Relaxed point defects in Y2MnCo2 (Immm)

Each is one defect in a periodic cell, named by the atoms that it adds and removes. Nearby atoms may have rearranged, and its site needn't be the most stable one. Unless it was free, the lattice is the bulk crystal's, which may come from another functional.

One Y vacancy (Co24Mn12Y23, net moment 1.5 μB), relaxed in r2SCAN:
59
Lattice="0 -5.4603 -8.5663 0 0 -17.1327 12.0766 0 0" pbc="T T T"
Y 8.008 -5.453 -23.13
Co 0.151 -5.338 -22.887
Co 10.259 -4.355 -21.571
Co 1.89 -4.275 -21.478
Co 6.047 -4.329 -21.373
Mn 4.01 -2.76 -21.398
Mn 8.117 -2.801 -21.404
Y 6.046 -2.791 -18.866
Y 10.075 -2.763 -18.866
Y 1.997 -2.749 -18.861
Co 12.05 -3.854 -17.15
Co 3.999 -3.909 -17.135
Co 8.083 -3.91 -17.145
Co 4.007 -1.611 -17.074
Co 12.069 -1.485 -17.133
Mn 2.044 -0.016 -17.051
Mn 6.035 -0.026 -17.083
Co 8.11 -1.618 -17
Mn 10.039 -0.009 -17.027
Y 1.911 -2.632 -15.35
Y 6.038 -2.755 -15.348
Y 10.205 -2.543 -15.257
Y 4.028 0 -14.561
Co 1.796 -1.12 -12.965
Co 5.994 -4.377 -12.853
Co 1.986 -4.342 -12.866
Co 10.051 -4.353 -12.835
Mn 7.954 -2.883 -12.826
Mn 0.016 -2.827 -12.809
Mn 3.988 -2.733 -12.85
Co 6.072 -1.183 -12.803
Y 3.981 -0.008 -11.092
Y 8.085 -0.026 -11.091
Y 12.054 -0.034 -11.132
Y 1.999 -2.753 -10.323
Y 6.029 -2.737 -10.306
Y 10.037 -2.825 -10.249
Co 0.001 -3.999 -8.602
Co 3.992 -1.585 -8.564
Co 8.069 -1.594 -8.563
Co 12.058 -1.633 -8.636
Mn 1.964 -0.011 -8.583
Mn 6.036 -0.015 -8.59
Mn 10.087 -0.019 -8.587
Co 4.004 -3.881 -8.518
Co 8.063 -3.89 -8.486
Y 10.175 -2.86 -6.765
Y 1.914 -2.844 -6.79
Y 6.029 -2.723 -6.781
Y 3.978 -0.017 -6.061
Y 8.099 -0.015 -6.071
Y 12.062 -0.001 -6.067
Mn 12.067 -2.707 -4.252
Co 1.997 -1.19 -4.278
Co 6.064 -1.202 -4.265
Co 10.078 -1.176 -4.284
Y 8.036 -0.065 -2.468
Y -0.001 -0.029 -2.508
Y 4.021 -0.037 -2.492

One Mn vacancy (Co24Mn11Y24, net moment 1.1 μB), relaxed in r2SCAN:
59
Lattice="0 -5.4603 -8.5663 0 0 -17.1327 12.0766 0 0" pbc="T T T"
Y 0 -5.407 -23.184
Y 4.017 -5.446 -23.175
Y 8.059 -5.446 -23.175
Co 6.038 -4.373 -21.416
Co 2.028 -4.012 -21.416
Co 10.049 -4.012 -21.416
Y 4.017 -5.446 -19.657
Y 8.059 -5.446 -19.657
Y 0 -5.407 -19.648
Y 6.038 -2.73 -18.856
Y 2.03 -2.73 -18.78
Y 10.047 -2.73 -18.78
Co 0 -3.883 -17.105
Co 4.027 -3.88 -17.107
Co 8.05 -3.88 -17.107
Co 0 -1.577 -17.105
Co 4.027 -1.58 -17.107
Co 8.05 -1.58 -17.107
Y 2.008 -2.73 -15.324
Y 6.038 -2.73 -15.342
Y 10.069 -2.73 -15.324
Co 1.997 -4.469 -12.85
Co 10.079 -4.469 -12.85
Co 6.038 -4.254 -12.85
Mn 0 -2.73 -12.85
Mn 3.984 -2.73 -12.85
Mn 8.092 -2.73 -12.85
Co 6.038 -1.206 -12.85
Co 1.997 -0.991 -12.85
Co 10.079 -0.991 -12.85
Y 2.008 -2.73 -10.375
Y 6.038 -2.73 -10.357
Y 10.069 -2.73 -10.375
Co 0 -3.883 -8.594
Co 4.027 -3.88 -8.592
Co 8.05 -3.88 -8.592
Co 0 -1.577 -8.594
Co 4.027 -1.58 -8.592
Co 8.05 -1.58 -8.592
Mn 2.013 0 -8.566
Mn 6.038 0 -8.566
Mn 10.064 0 -8.566
Y 2.03 -2.73 -6.919
Y 10.047 -2.73 -6.919
Y 6.038 -2.73 -6.843
Y 0 -0.054 -6.051
Y 4.017 -0.015 -6.042
Y 8.059 -0.015 -6.042
Mn 4.168 -2.73 -4.283
Mn 7.909 -2.73 -4.283
Co 2.028 -1.449 -4.283
Co 10.049 -1.449 -4.283
Co 6.038 -1.087 -4.283
Y 0 -0.054 -2.515
Y 4.017 -0.015 -2.524
Y 8.059 -0.015 -2.524
Mn 2.013 0 0
Mn 6.038 0 0
Mn 10.064 0 0

One Co vacancy (Co23Mn12Y24, net moment 0.3 μB), relaxed in r2SCAN:
59
Lattice="0 -5.4603 -8.5663 0 0 -17.1327 12.0766 0 0" pbc="T T T"
Co 1.998 -4.369 -21.457
Co 10.079 -4.369 -21.457
Mn 0 -2.785 -21.46
Co 6.038 -4.356 -21.425
Mn 4.023 -2.777 -21.441
Mn 8.053 -2.777 -21.441
Y 2.024 -2.789 -18.919
Y 6.038 -2.782 -18.913
Y 10.052 -2.789 -18.919
Co 0 -3.915 -17.133
Co 4.034 -3.937 -17.133
Co 8.043 -3.937 -17.133
Co 0 -1.652 -17.133
Co 4.051 -1.65 -17.133
Co 8.026 -1.65 -17.133
Mn 2.099 -0.165 -17.133
Mn 9.978 -0.165 -17.133
Mn 6.038 -0.043 -17.133
Y 6.038 -2.782 -15.352
Y 2.024 -2.789 -15.346
Y 10.052 -2.789 -15.346
Y 0 -0.094 -14.578
Y 4.02 -0.042 -14.611
Y 8.056 -0.042 -14.611
Co 1.998 -4.369 -12.809
Co 6.038 -4.356 -12.84
Co 10.079 -4.369 -12.809
Mn 0 -2.785 -12.805
Mn 4.023 -2.777 -12.825
Mn 8.053 -2.777 -12.825
Co 2.005 -1.206 -12.829
Co 6.038 -1.196 -12.845
Co 10.071 -1.206 -12.829
Y 4.027 -0.052 -11.092
Y 8.049 -0.052 -11.092
Y 0 -0.042 -11.074
Y 2.004 -2.765 -10.312
Y 6.038 -2.768 -10.321
Y 10.073 -2.765 -10.312
Co 3.968 -3.932 -8.566
Co 8.109 -3.932 -8.566
Co 4.016 -1.627 -8.566
Co 8.061 -1.627 -8.566
Co 0 -1.41 -8.566
Mn 6.038 -0.057 -8.566
Mn 2.031 -0.018 -8.566
Mn 10.046 -0.018 -8.566
Y 2.004 -2.765 -6.821
Y 6.038 -2.768 -6.811
Y 10.073 -2.765 -6.821
Y 0 -0.042 -6.058
Y 4.027 -0.052 -6.04
Y 8.049 -0.052 -6.04
Co 2.005 -1.206 -4.304
Co 6.038 -1.196 -4.288
Co 10.071 -1.206 -4.304
Y 0 -0.094 -2.554
Y 4.02 -0.042 -2.521
Y 8.056 -0.042 -2.521
